Relaxed crystal structures

SrYCu10 (Pmmm), relaxed in r2SCAN:
{"group": "Pmmm", "cell": {"a": 4.002, "b": 5.115, "c": 8.846}, "sites": [["Sr", "1a", 0, 0, 0], ["Y", "1g", 0, 0.5, 0.5], ["Cu", "1d", 0.5, 0, 0.5], ["Cu", "1f", 0.5, 0.5, 0], ["Cu", "2q", 0, 0, 0.3394], ["Cu", "2r", 0, 0.5, 0.1745], ["Cu", "4v", 0.5, 0.2564, 0.2597]]}

BaLaCu10 (Pmmm), relaxed in r2SCAN:
{"group": "Pmmm", "cell": {"a": 3.996, "b": 5.294, "c": 9.133}, "sites": [["Ba", "1a", 0, 0, 0], ["La", "1g", 0, 0.5, 0.5], ["Cu", "1d", 0.5, 0, 0.5], ["Cu", "1f", 0.5, 0.5, 0], ["Cu", "2q", 0, 0, 0.3386], ["Cu", "2r", 0, 0.5, 0.1729], ["Cu", "4v", 0.5, 0.2575, 0.2611]]}

SrLaZn10 (Pmmm), relaxed in r2SCAN:
{"group": "Pmmm", "cell": {"a": 4.202, "b": 5.459, "c": 9.427}, "sites": [["Sr", "1a", 0, 0, 0], ["La", "1g", 0, 0.5, 0.5], ["Zn", "1d", 0.5, 0, 0.5], ["Zn", "1f", 0.5, 0.5, 0], ["Zn", "2q", 0, 0, 0.3311], ["Zn", "2r", 0, 0.5, 0.1643], ["Zn", "4v", 0.5, 0.2544, 0.2554]]}

CaMgCu10 (Pmmm), relaxed in r2SCAN:
{"group": "Pmmm", "cell": {"a": 4.031, "b": 4.93, "c": 8.539}, "sites": [["Ca", "1a", 0, 0, 0], ["Mg", "1g", 0, 0.5, 0.5], ["Cu", "1d", 0.5, 0, 0.5], ["Cu", "1f", 0.5, 0.5, 0], ["Cu", "2q", 0, 0, 0.3429], ["Cu", "2r", 0, 0.5, 0.1796], ["Cu", "4v", 0.5, 0.2519, 0.2552]]}

LaYCu10 (Pmmm), relaxed in r2SCAN:
{"group": "Pmmm", "cell": {"a": 4.055, "b": 5.069, "c": 8.775}, "sites": [["La", "1a", 0, 0, 0], ["Y", "1g", 0, 0.5, 0.5], ["Cu", "1d", 0.5, 0, 0.5], ["Cu", "1f", 0.5, 0.5, 0], ["Cu", "2q", 0, 0, 0.3385], ["Cu", "2r", 0, 0.5, 0.1725], ["Cu", "4v", 0.5, 0.254, 0.2568]]}

BaLaCu10 (Pmmm), relaxed in PBEsol:
{"group": "Pmmm", "cell": {"a": 3.986, "b": 5.218, "c": 9.024}, "sites": [["Ba", "1a", 0, 0, 0], ["La", "1g", 0, 0.5, 0.5], ["Cu", "1d", 0.5, 0, 0.5], ["Cu", "1f", 0.5, 0.5, 0], ["Cu", "2q", 0, 0, 0.3384], ["Cu", "2r", 0, 0.5, 0.1726], ["Cu", "4v", 0.5, 0.2563, 0.2597]]}
